Relaxed structures from a DFT study of anatase TiO2 with 1 Ga for Ti and 1 Sb for Ti in 8 formula units; lowest arrangement found, stress-free

They can include metastable forms, forms that only their symmetry keeps from distorting, and reference structures, such as a clean host or a free molecule. Many lattices were held, and may come from another functional. Learned potentials proposed many of the starting structures, and made any amorphous part.

A crystal, started in the anatase structure (GaTi6SbO16), loosely relaxed in PBEsol with the lattice free:
{"group": "Cm", "cell": {"a": 7.604, "b": 7.56, "c": 9.68, "beta": 90.14}, "sites": [["Ga", "2a", 0.0025, 0.5, 0.5066], ["O", "2a", 0.0009, 0.5, 0.7151], ["O", "2a", 0.0051, 0, 0.2961], ["O", "2a", 0.0061, 0, 0.7121], ["O", "2a", 0.2493, 0, 0.4554], ["O", "2a", 0.2544, 0.5, 0.0472], ["O", "2a", 0.2553, 0, 0.0452], ["O", "2a", 0.2577, 0.5, 0.4592], ["O", "2a", 0.4985, 0, 0.2978], ["O", "4b", 0.004, 0.2486, 0.5508], ["O", "4b", 0.0042, 0.25, 0.9593], ["O", "4b", 0.2517, 0.2463, 0.2059], ["O", "4b", 0.2537, 0.2522, 0.7964], ["Sb", "2a", 0.2501, 0.5, 0.2549], ["Ti", "2a", 0.0097, 0, 0.5109], ["Ti", "2a", 0.2502, 0, 0.2566], ["Ti", "4b", 0.0034, 0.2528, 0.7511], ["Ti", "4b", 0.2559, 0.2444, 0.9948]]}

A crystal, started in the anatase structure (GaTi6SbO16), loosely relaxed in PBEsol with the lattice free:
{"group": "P222", "cell": {"a": 5.354, "b": 5.355, "c": 9.716}, "sites": [["Ga", "1g", 0, 0.5, 0.5], ["O", "2q", 0, 0, 0.2054], ["O", "2r", 0.5, 0, 0.2943], ["O", "2s", 0, 0.5, 0.2919], ["O", "2t", 0.5, 0.5, 0.2041], ["O", "4u", 0.2523, 0.2481, 0.5448], ["O", "4u", 0.2534, 0.2535, 0.9548], ["Sb", "1a", 0, 0, 0], ["Ti", "1e", 0.5, 0.5, 0], ["Ti", "1f", 0.5, 0, 0.5], ["Ti", "4u", 0.2536, 0.2565, 0.7409]]}

A crystal, started in the anatase structure (GaTi6SbO16), relaxed in PBEsol with the lattice free:
{"group": "P-42m", "cell": {"a": 5.338, "c": 9.766}, "sites": [["Ga", "1c", 0, 0, 0.5], ["O", "2g", 0, 0, 0.289], ["O", "2h", 0.5, 0.5, 0.2928], ["O", "4m", 0, 0.5, 0.2022], ["O", "4n", 0.2474, 0.2474, 0.5507], ["O", "4n", 0.2499, 0.2499, 0.9584], ["Sb", "1b", 0.5, 0.5, 0.5], ["Ti", "2e", 0, 0.5, 0], ["Ti", "4n", 0.2436, 0.2436, 0.756]]}

A crystal, started in the anatase structure (GaTi6SbO16), relaxed in r2SCAN+rVV10 with the lattice free:
{"group": "P-42m", "cell": {"a": 5.344, "c": 9.696}, "sites": [["Ga", "1c", 0, 0, 0.5], ["O", "2g", 0, 0, 0.2895], ["O", "2h", 0.5, 0.5, 0.2928], ["O", "4m", 0, 0.5, 0.2038], ["O", "4n", 0.2481, 0.2481, 0.548], ["O", "4n", 0.2498, 0.2498, 0.9586], ["Sb", "1b", 0.5, 0.5, 0.5], ["Ti", "2e", 0, 0.5, 0], ["Ti", "4n", 0.2435, 0.2435, 0.7548]]}

A crystal, started in the anatase structure (GaTi6SbO16), relaxed in LDA with the lattice free:
{"group": "P-42m", "cell": {"a": 5.295, "c": 9.687}, "sites": [["Ga", "1c", 0, 0, 0.5], ["O", "2g", 0, 0, 0.2892], ["O", "2h", 0.5, 0.5, 0.2925], ["O", "4m", 0, 0.5, 0.2025], ["O", "4n", 0.2471, 0.2471, 0.5504], ["O", "4n", 0.2499, 0.2499, 0.9587], ["Sb", "1b", 0.5, 0.5, 0.5], ["Ti", "2e", 0, 0.5, 0], ["Ti", "4n", 0.2437, 0.2437, 0.756]]}
